Relaxed structures from a DFT study of an adlayer of tmm on Al/Ru-terminated RuAl(110)

They can include metastable forms and reference structures, such as a clean host or a free molecule. Learned potentials proposed many of the starting structures, and made any amorphous part.

A slab (32 Al, 24 C, 36 H and 32 Ru atoms), relaxed in rev-vdW-DF2 with the first 32 atoms held:
124
Lattice="10.3674 0 0 -3.4558 9.7744 0 0 0 25" pbc="T T F"
Ru 0.864 1.222 6
Al 3.456 1.222 6
Ru 6.048 1.222 6
Al 8.639 1.222 6
Al 0 3.665 6
Ru 2.592 3.665 6
Al 5.184 3.665 6
Ru 7.776 3.665 6
Ru -0.864 6.109 6
Al 1.728 6.109 6
Ru 4.32 6.109 6
Al 6.912 6.109 6
Al -1.728 8.553 6
Ru 0.864 8.553 6
Al 3.456 8.553 6
Ru 6.048 8.553 6
Al 0 0 8.116
Ru 2.592 0 8.116
Al 5.184 0 8.116
Ru 7.776 0 8.116
Ru -0.864 2.444 8.116
Al 1.728 2.444 8.116
Ru 4.32 2.444 8.116
Al 6.912 2.444 8.116
Al -1.728 4.887 8.116
Ru 0.864 4.887 8.116
Al 3.456 4.887 8.116
Ru 6.048 4.887 8.116
Ru -2.592 7.331 8.116
Al 0 7.331 8.116
Ru 2.592 7.331 8.116
Al 5.184 7.331 8.116
Ru 6.076 1.244 10.229
Al 3.5 1.325 10.242
Al -0.045 3.592 10.198
Ru 2.551 3.705 10.24
Ru 7.751 3.657 10.242
Ru -0.845 6.087 10.191
Ru 4.326 6.085 10.187
Al 6.924 6.117 10.235
Al 1.757 6.204 10.186
Al -1.791 8.47 10.226
Ru 0.803 8.593 10.203
Al 3.432 8.569 10.21
Ru 6.037 8.569 10.223
Ru 0.897 1.187 10.256
Al 8.664 1.237 10.31
Al 5.167 3.667 10.303
Al 5.102 7.309 12.128
Al 5.129 0.078 12.157
Ru 0.929 4.856 12.166
Al 8.637 4.867 12.215
Al 1.801 2.341 12.315
Al 6.98 2.444 12.322
Al 3.507 4.913 12.279
Al -0.003 7.262 12.258
Ru -0.887 9.701 12.266
Al 6.886 9.727 12.316
Ru -2.525 7.264 12.529
Ru 2.54 7.356 12.479
Ru 4.37 9.687 12.463
Ru 4.34 2.514 12.599
Ru 6.138 4.942 12.563
Ru -0.729 2.542 12.674
H 0.554 5.268 13.812
C -0.257 4.347 13.936
C 6.042 6.683 13.916
C 2.59 9.059 13.888
H 5.228 0.017 14.046
H 5.152 7.338 14.04
H 6.874 7.508 14.038
H 6.915 0.043 14.06
H 1.824 2.216 14.308
H 7.221 2.289 14.272
C 3.542 3.889 14.251
H -1.078 4.957 14.344
C 0.711 2.225 14.389
C 8.322 2.238 14.41
H 2.492 4.2 14.392
H 4.138 4.805 14.414
H 0.215 9.165 14.436
H 6.582 9.445 14.431
C -0.827 9.532 14.408
C 5.476 9.563 14.382
H -0.32 6.955 14.47
C -1.414 7.162 14.465
C 2.647 6.779 14.578
C 4.79 1.906 14.666
C 6.63 4.554 14.67
H 7.715 4.57 14.778
H 2.578 0.708 14.944
H 3.628 6.374 14.851
H 5.121 8.685 14.938
H 4.397 0.94 14.989
H 0.506 1.335 14.991
H 5.836 1.917 14.997
C 0.286 3.488 15.027
H 1.899 6.084 14.99
H 8.488 3.073 15.09
C 6.058 5.814 15.124
H -1.885 6.376 15.072
C 2.493 8.151 15.085
C -1.592 8.487 15.092
C 8.563 0.988 15.169
H 6.236 3.688 15.202
C 3.96 2.941 15.315
C -2.308 8.693 16.222
C 0.19 3.768 16.336
C 5.48 6.093 16.308
C 2.18 8.545 16.33
C 8.415 0.945 16.508
H 5.012 7.059 16.517
C 3.557 2.982 16.594
H 2.052 9.597 16.591
H -0.239 4.714 16.682
H 7.539 7.877 16.726
H -2.381 9.689 16.666
H 2.886 3.764 16.955
H 8.551 0.018 17.069
H 8.146 1.84 17.076
H 0.512 3.051 17.092
H 5.434 5.333 17.091
H 2.031 7.806 17.122
H 3.885 2.223 17.31

A slab (32 Al, 24 C, 36 H and 32 Ru atoms), relaxed in rev-vdW-DF2 with the first 32 atoms held:
124
Lattice="10.3674 0 0 -3.4558 9.7744 0 0 0 25" pbc="T T F"
Ru 0.864 1.222 6
Al 3.456 1.222 6
Ru 6.048 1.222 6
Al 8.639 1.222 6
Al 0 3.665 6
Ru 2.592 3.665 6
Al 5.184 3.665 6
Ru 7.776 3.665 6
Ru -0.864 6.109 6
Al 1.728 6.109 6
Ru 4.32 6.109 6
Al 6.912 6.109 6
Al -1.728 8.553 6
Ru 0.864 8.553 6
Al 3.456 8.553 6
Ru 6.048 8.553 6
Al 0 0 8.116
Ru 2.592 0 8.116
Al 5.184 0 8.116
Ru 7.776 0 8.116
Ru -0.864 2.444 8.116
Al 1.728 2.444 8.116
Ru 4.32 2.444 8.116
Al 6.912 2.444 8.116
Al -1.728 4.887 8.116
Ru 0.864 4.887 8.116
Al 3.456 4.887 8.116
Ru 6.048 4.887 8.116
Ru -2.592 7.331 8.116
Al 0 7.331 8.116
Ru 2.592 7.331 8.116
Al 5.184 7.331 8.116
Ru 6.081 1.242 10.229
Al 3.502 1.31 10.233
Al -0.049 3.595 10.198
Ru 2.547 3.688 10.208
Ru -0.867 6.092 10.205
Ru 4.327 6.098 10.187
Al 1.747 6.208 10.178
Al -1.791 8.475 10.241
Ru 0.804 8.588 10.195
Al 3.436 8.573 10.21
Ru 6.039 8.559 10.231
Ru 0.896 1.193 10.251
Al 8.67 1.23 10.307
Al 5.173 3.674 10.274
Ru 7.755 3.655 10.268
Al 6.907 6.106 10.258
Al 5.138 0.062 12.163
Ru 0.905 4.876 12.155
Al 3.413 4.938 12.16
Al 5.115 7.298 12.15
Al 1.818 2.366 12.307
Al 7.012 2.415 12.327
Al 8.589 4.865 12.257
Al -0.015 7.282 12.267
Ru -0.874 9.722 12.272
Al 6.905 9.738 12.309
Ru 4.389 2.496 12.53
Ru -2.544 7.258 12.544
Ru 2.549 7.387 12.476
Ru 4.391 9.687 12.477
Ru -0.699 2.57 12.68
Ru 6.049 4.926 12.77
H 0.613 5.309 13.792
C -0.225 4.391 13.932
C 2.604 9.069 13.912
C 3.923 4.022 14.027
C 6.103 6.735 13.999
H 6.903 7.609 14.05
H 5.255 0.036 14.081
H 6.942 0.041 14.078
H 4.709 4.858 14.149
H 5.183 7.348 14.095
H 2.985 4.6 14.168
H 1.897 2.337 14.308
H 7.275 2.39 14.287
H -1.021 5.031 14.339
C 0.782 2.296 14.391
C 8.372 2.284 14.421
H 6.618 9.522 14.433
C -0.789 9.586 14.404
C 5.509 9.608 14.392
H -0.272 7.021 14.458
C -1.37 7.212 14.472
H 0.255 9.233 14.452
C 4.856 1.953 14.632
C 2.724 6.776 14.573
C 6.792 4.656 14.829
H 3.717 6.39 14.83
H 2.604 0.771 14.923
H 5.91 1.934 14.934
H 7.876 4.67 14.907
H 4.409 1.041 15.033
H 0.603 1.403 14.998
C 0.329 3.552 15.024
H 1.992 6.063 14.986
H 5.177 8.726 14.953
H 8.57 3.106 15.106
H -1.808 6.432 15.106
C 2.518 8.139 15.09
C -1.547 8.542 15.094
C 8.583 1.028 15.176
C 4.12 3.106 15.172
C 6.199 5.925 15.252
H 6.409 3.792 15.382
C -2.248 8.755 16.232
C 0.237 3.839 16.332
C 2.145 8.504 16.327
C 3.591 3.264 16.397
C 5.612 6.214 16.427
C 8.409 0.979 16.512
H 2.989 4.138 16.65
H 5.091 7.159 16.601
H 1.965 9.548 16.594
H -0.209 4.778 16.675
H -2.318 9.755 16.668
H -2.759 7.943 16.753
H 8.525 0.048 17.071
H 8.141 1.875 17.079
H 0.582 3.136 17.091
H 1.997 7.752 17.106
H 3.726 2.497 17.164
H 5.618 5.486 17.241

A slab (32 Al, 24 C, 36 H and 32 Ru atoms), relaxed in rev-vdW-DF2 with the first 32 atoms held:
124
Lattice="10.3674 0 0 -3.4558 9.7744 0 0 0 25" pbc="T T F"
Ru 0.864 1.222 6
Al 3.456 1.222 6
Ru 6.048 1.222 6
Al 8.639 1.222 6
Al 0 3.665 6
Ru 2.592 3.665 6
Al 5.184 3.665 6
Ru 7.776 3.665 6
Ru -0.864 6.109 6
Al 1.728 6.109 6
Ru 4.32 6.109 6
Al 6.912 6.109 6
Al -1.728 8.553 6
Ru 0.864 8.553 6
Al 3.456 8.553 6
Ru 6.048 8.553 6
Al 0 0 8.116
Ru 2.592 0 8.116
Al 5.184 0 8.116
Ru 7.776 0 8.116
Ru -0.864 2.444 8.116
Al 1.728 2.444 8.116
Ru 4.32 2.444 8.116
Al 6.912 2.444 8.116
Al -1.728 4.887 8.116
Ru 0.864 4.887 8.116
Al 3.456 4.887 8.116
Ru 6.048 4.887 8.116
Ru -2.592 7.331 8.116
Al 0 7.331 8.116
Ru 2.592 7.331 8.116
Al 5.184 7.331 8.116
Ru 0.897 1.195 10.202
Al 3.518 1.31 10.24
Al -0.043 3.601 10.214
Ru 2.557 3.704 10.23
Ru 7.739 3.691 10.238
Ru -0.855 6.078 10.194
Ru 4.327 6.089 10.202
Al 1.754 6.186 10.216
Al -1.78 8.492 10.218
Al 3.387 8.514 10.223
Ru 0.804 8.601 10.209
Ru 6.015 8.569 10.217
Ru 6.096 1.23 10.258
Al 8.678 1.303 10.257
Al 5.17 3.657 10.31
Al 6.914 6.154 10.252
Al 10.323 0.028 12.21
Al 1.779 2.345 12.249
Ru 0.894 4.808 12.21
Al 8.614 4.882 12.223
Al 0.009 7.232 12.209
Al 5.04 7.331 12.172
Ru -0.831 9.704 12.237
Al 6.948 2.522 12.326
Al 3.532 4.878 12.27
Ru 4.355 9.733 12.297
Al 1.766 9.77 12.257
Ru 6.136 5.001 12.536
Ru 4.301 2.425 12.603
Ru 2.475 7.297 12.583
Ru -0.78 2.487 12.721
Ru -2.478 7.415 12.696
H 0.357 5.292 13.817
H 2.134 0.321 13.901
C -0.402 4.343 13.934
C 5.9 6.655 13.972
C -2.173 9.238 13.951
H 5.056 7.358 14.123
H 6.777 7.399 14.139
H 0.424 0.109 14.219
H 6.975 2.346 14.204
C 3.376 3.698 14.197
C 1.613 8.617 14.176
H 0.534 8.864 14.224
C 8.074 2.166 14.34
H 2.289 3.889 14.266
H -1.277 4.933 14.262
H 3.843 4.689 14.359
C 4.719 9.417 14.406
H 2.133 9.578 14.353
H 1.501 2.017 14.583
C 0.412 2.209 14.599
C 2.59 6.534 14.639
H -0.308 6.973 14.644
C -1.405 7.086 14.62
H 5.738 9.05 14.597
C 4.513 1.705 14.69
C 6.479 4.515 14.652
H 3.9 0.811 14.848
H 7.546 4.454 14.88
H 2.012 5.629 14.861
H 4.054 8.667 14.862
H 8.319 2.982 15.022
H 3.607 6.346 15.007
C 8.056 0.919 15.148
H 5.508 1.496 15.115
C 0.099 3.561 15.106
H 5.986 3.639 15.085
C -1.86 8.391 15.143
C 5.948 5.774 15.167
H -1.832 6.269 15.219
H -0.023 1.448 15.263
C 3.836 2.849 15.33
C 1.979 7.705 15.294
C 0.093 3.991 16.378
C 5.528 6.097 16.402
C -2.181 8.696 16.411
C 7.915 0.969 16.488
C 3.641 3.099 16.632
H -0.226 5.004 16.639
H 5.131 7.089 16.632
C 1.755 7.932 16.597
H -2.623 9.659 16.677
H 1.264 8.847 16.939
H 7.871 1.925 17.018
H 3.093 3.983 16.965
H 7.831 0.056 17.083
H 0.411 3.334 17.19
H 5.548 5.357 17.204
H -2.023 7.973 17.214
H 4.031 2.421 17.397
H 2.054 7.201 17.353

A slab (32 Al and 32 Ru atoms), relaxed in rev-vdW-DF2 with the first 32 atoms held:
64
Lattice="10.3674 0 0 -3.4558 9.7744 0 0 0 25" pbc="T T F"
Ru 0.864 1.222 6
Al 3.456 1.222 6
Ru 6.048 1.222 6
Al 8.639 1.222 6
Al 0 3.665 6
Ru 2.592 3.665 6
Al 5.184 3.665 6
Ru 7.776 3.665 6
Ru -0.864 6.109 6
Al 1.728 6.109 6
Ru 4.32 6.109 6
Al 6.912 6.109 6
Al -1.728 8.553 6
Ru 0.864 8.553 6
Al 3.456 8.553 6
Ru 6.048 8.553 6
Al 0 0 8.116
Ru 2.592 0 8.116
Al 5.184 0 8.116
Ru 7.776 0 8.116
Ru -0.864 2.444 8.116
Al 1.728 2.444 8.116
Ru 4.32 2.444 8.116
Al 6.912 2.444 8.116
Al -1.728 4.887 8.116
Ru 0.864 4.887 8.116
Al 3.456 4.887 8.116
Ru 6.048 4.887 8.116
Ru -2.592 7.331 8.116
Al 0 7.331 8.116
Ru 2.592 7.331 8.116
Al 5.184 7.331 8.116
Ru 0.864 1.222 10.21
Al 3.456 1.222 10.213
Ru 6.048 1.222 10.209
Al 8.639 1.222 10.213
Al 0 3.666 10.214
Ru 2.592 3.666 10.21
Al 5.184 3.665 10.214
Ru 7.775 3.666 10.21
Ru -0.864 6.109 10.21
Al 1.727 6.109 10.214
Ru 4.319 6.109 10.21
Al 6.911 6.109 10.213
Al -1.729 8.553 10.213
Ru 0.863 8.553 10.209
Al 3.456 8.553 10.214
Ru 6.047 8.553 10.21
Al 0 0 12.335
Ru 2.592 0 12.305
Al 5.184 0 12.335
Ru 7.775 0 12.305
Ru -0.864 2.443 12.305
Al 1.728 2.444 12.335
Ru 4.32 2.443 12.306
Al 6.911 2.444 12.335
Al -1.727 4.887 12.335
Ru 0.864 4.887 12.306
Al 3.456 4.886 12.335
Ru 6.048 4.888 12.305
Ru -2.592 7.331 12.306
Al 0 7.331 12.335
Ru 2.591 7.33 12.305
Al 5.183 7.331 12.335
